Relaxed crystal structures

AsCl3 (Pnma), relaxed in r2SCAN+D4:
{"group": "Pnma", "cell": {"a": 7.709, "b": 9.451, "c": 6.237}, "sites": [["As", "4c", 0.0168, 0.25, 0.0275], ["Cl", "4c", 0.0862, 0.25, 0.6868], ["Cl", "8d", 0.1845, 0.0771, 0.1383]]}

AsCl3 (R-3), relaxed in r2SCAN+D4:
{"group": "R-3", "cell": {"a": 6.721, "c": 19.089}, "sites": [["As", "6c", 0, 0, 0.1943], ["Cl", "18f", 0.3879, 0.3481, 0.0827]]}
